Relaxed point defects in ZnAlSN (Pca21)

Each is one defect in a periodic cell, named by the atoms that it adds and removes. Nearby atoms may have rearranged, and its site needn't be the most stable one. Unless it was free, the lattice is the bulk crystal's, which may come from another functional.

Be in place of one Al atom (Al15BeN16S16Zn16, charge +1), loosely relaxed in r2SCAN:
64
Lattice="-5.8227 -7.2216 5.431 5.8227 -7.2216 5.431 -5.8227 7.2216 5.431" pbc="T T T"
S 0.304 -2.567 2.037
Al -0.635 -0.578 2.758
S -0.307 -4.573 4.745
N -0.578 -0.6 4.665
N -3.486 0.63 4.736
S -3.347 -2.451 4.836
Zn 3.239 -4.849 5.174
Zn 0.31 -2.324 5.18
Zn -5.327 4.834 5.173
Zn -2.487 -4.455 5.26
Zn -2.572 2.318 5.258
Al 0.496 -6.562 5.511
Al -2.248 -0.558 5.545
Al -5.208 0.59 5.509
Be -5.214 -6.524 5.688
N -2.388 -7.857 7.376
N -5.277 -6.585 7.383
N 0.539 -6.59 7.414
N -5.247 0.613 7.412
S 0.316 -9.794 7.469
N 3.423 -7.85 7.487
S 3.237 -4.667 7.48
S -2.592 -4.64 7.492
S -5.48 -2.559 7.55
S 0.346 -2.606 7.485
N -2.255 -0.596 7.484
S -2.57 2.583 7.564
Zn -6.065 2.4 7.842
Zn -3.219 -9.618 7.913
Zn -6.101 -4.834 7.867
Zn -0.287 -4.828 7.946
Zn -3.159 -2.35 7.902
Zn 2.591 -9.643 7.973
Al -0.672 -7.829 8.201
Al -3.581 -6.628 8.176
Al -6.491 -0.579 8.207
Al -0.454 -0.567 8.161
Al -3.537 0.603 8.227
Al 2.238 -6.576 8.276
N 0.349 -0.504 9.957
N -9.81 0.155 9.998
N -0.591 -7.84 10.108
N -3.469 -6.581 10.082
N -6.538 -0.548 10.119
N -3.573 0.632 10.141
S -0.285 -11.918 10.249
S -3.237 -9.813 10.222
S -6.127 -4.609 10.185
S -8.929 -2.758 10.179
S -3.179 -2.578 10.24
S -0.339 -4.619 10.257
Zn 0.127 -9.651 10.64
Zn -5.658 -2.348 10.576
Zn -2.617 -4.869 10.695
Al -5.188 -6.569 10.846
Al -2.301 -7.822 10.903
Al -8.277 -0.729 10.914
Al -2.707 -0.626 11.134
N -5.241 -6.539 12.705
N -2.36 -7.85 12.806
S -2.592 -4.669 13.068
Zn -3.161 -9.641 13.3
Zn -6.067 -4.826 13.361
Al -3.617 -6.682 13.585

Be in place of one Al atom (Al39BeN40S40Zn40, charge -1), relaxed in r2SCAN:
160
Lattice="5.8227 7.2216 -10.8619 5.8227 -7.2216 -10.8619 -11.6454 7.2216 -5.431" pbc="T T T"
Zn 2.637 4.835 -24.703
Al -0.608 6.632 -24.408
N -0.582 6.606 -22.484
S 5.478 2.586 -22.368
S 2.568 4.634 -22.366
Zn 3.168 2.385 -21.98
Zn 0.258 4.843 -21.986
Zn -2.621 9.604 -21.997
Al -2.288 6.615 -21.669
Al 0.619 7.832 -21.679
N 9.311 -0.613 -19.752
N 6.399 0.617 -19.756
N -2.336 6.598 -19.759
N 0.575 7.839 -19.765
S 3.242 2.584 -19.652
S 0.331 4.629 -19.654
S 6.157 4.634 -19.651
S -2.575 9.804 -19.662
S -2.589 2.577 -19.641
Zn 5.55 2.381 -19.268
Zn -3.18 4.827 -19.251
Zn 2.634 4.837 -19.269
Zn -0.291 2.381 -19.241
Al -0.627 6.614 -18.952
Al 5.196 -0.605 -18.945
Al 2.277 0.605 -18.944
Al 8.112 0.606 -18.948
Al -3.537 7.823 -18.95
N -0.6 -0.614 -17.037
N 5.239 -0.616 -17.039
N -3.565 0.585 -17.006
N 2.32 0.621 -17.038
N 8.151 0.62 -17.04
N -0.58 6.601 -17.043
N -3.494 7.834 -17.043
N 2.332 7.839 -17.042
S 8.393 -2.589 -16.94
S -0.386 2.584 -16.919
S 5.472 2.586 -16.94
S -3.263 4.634 -16.925
S 2.565 4.639 -16.938
S -0.34 9.806 -16.943
S -3.247 11.834 -16.929
Zn -5.608 4.797 -16.568
Zn 6.089 -2.388 -16.543
Zn -2.759 2.341 -16.521
Zn 3.161 2.391 -16.545
Zn 0.252 4.825 -16.548
Zn 6.09 4.837 -16.535
Zn -2.652 9.598 -16.545
Zn -5.547 12.124 -16.531
Al -2.329 -0.592 -16.23
Al 3.527 -0.603 -16.232
Be -5.16 0.485 -16.206
Al 0.604 0.611 -16.232
Al 6.443 0.61 -16.231
Al -2.292 6.609 -16.234
Al 3.537 6.619 -16.221
Al -5.206 7.818 -16.235
Al 0.622 7.825 -16.233
N -5.233 0.576 -14.399
N -2.33 -0.628 -14.323
N 3.484 -0.617 -14.326
N 0.575 0.62 -14.324
N 6.398 0.623 -14.324
N -2.331 6.602 -14.324
N 3.498 6.611 -14.315
N -5.246 7.834 -14.325
N 0.581 7.842 -14.325
S 0.34 -2.586 -14.226
S 6.157 -2.585 -14.225
S -2.573 2.589 -14.206
S 3.255 2.589 -14.217
S -5.49 4.637 -14.218
S 0.354 4.64 -14.217
S 6.153 4.641 -14.216
S -2.571 9.8 -14.216
S -5.486 11.838 -14.211
Zn -6.066 2.333 -13.964
Zn 2.644 -2.391 -13.833
Zn -0.275 2.391 -13.84
Zn 5.566 2.393 -13.809
Zn -3.188 4.833 -13.84
Zn 2.662 4.846 -13.806
Zn -6.086 9.603 -13.834
Zn -0.267 9.609 -13.838
Al -3.565 0.591 -13.554
Al -0.631 -0.604 -13.518
Al 5.196 -0.605 -13.517
Al 2.284 0.609 -13.516
Al -6.451 6.612 -13.515
Al -0.621 6.616 -13.515
Al 5.208 6.645 -13.469
Al -3.538 7.82 -13.514
Al 2.293 7.833 -13.509
N -0.582 -0.617 -11.611
N 5.234 -0.619 -11.613
N -3.496 0.614 -11.627
N 2.33 0.628 -11.609
S -6.154 2.581 -11.558
N -6.412 6.605 -11.605
N -0.573 6.605 -11.607
N 5.29 6.651 -11.581
N -3.496 7.838 -11.606
N 2.343 7.849 -11.608
S 5.516 -4.659 -11.471
S 2.561 -2.581 -11.505
S -0.339 2.591 -11.505
S 5.496 2.597 -11.49
S -3.253 4.642 -11.503
S 2.593 4.651 -11.488
S -6.166 9.806 -11.501
Zn 3.236 -4.833 -11.135
Zn 0.262 -2.386 -11.116
Zn -2.653 2.382 -11.144
Zn 3.19 2.393 -11.116
Zn -5.572 4.826 -11.128
Zn 0.287 4.839 -11.113
Zn -8.472 9.601 -11.102
Al -2.295 -0.6 -10.808
Al 3.529 -0.602 -10.803
Al 0.621 0.608 -10.803
Al -8.122 6.62 -10.788
Al -2.284 6.619 -10.799
Al 3.592 6.66 -10.795
Al -5.208 7.824 -10.795
Al 0.637 7.83 -10.801
N -2.337 -0.618 -8.898
N 3.484 -0.618 -8.894
N 0.573 0.616 -8.896
N -8.176 6.606 -8.882
N -2.338 6.606 -8.892
N -5.256 7.839 -8.887
S 3.245 -4.635 -8.794
S -2.583 2.586 -8.805
S 3.248 2.583 -8.786
S -5.496 4.638 -8.796
S 0.339 4.636 -8.788
Zn 2.65 -2.394 -8.405
Zn -6.092 2.387 -8.417
Zn -0.278 2.384 -8.411
Zn -9.015 4.834 -8.385
Zn -3.19 4.835 -8.412
Zn 2.657 4.843 -8.409
Al -0.628 -0.606 -8.084
Al -3.54 0.606 -8.09
Al 2.281 0.602 -8.082
Al -6.468 6.62 -8.078
Al -9.397 7.812 -8.031
N -0.582 -0.619 -6.178
N 2.324 0.619 -6.177
S 2.569 -2.585 -6.075
S -0.35 2.588 -6.085
S -3.263 4.64 -6.082
Zn -2.653 2.389 -5.684
Zn -5.576 4.843 -5.689
Al 0.617 0.609 -5.361
N 0.569 0.625 -3.467
S -2.567 2.589 -3.363
Zn -0.258 2.38 -2.902
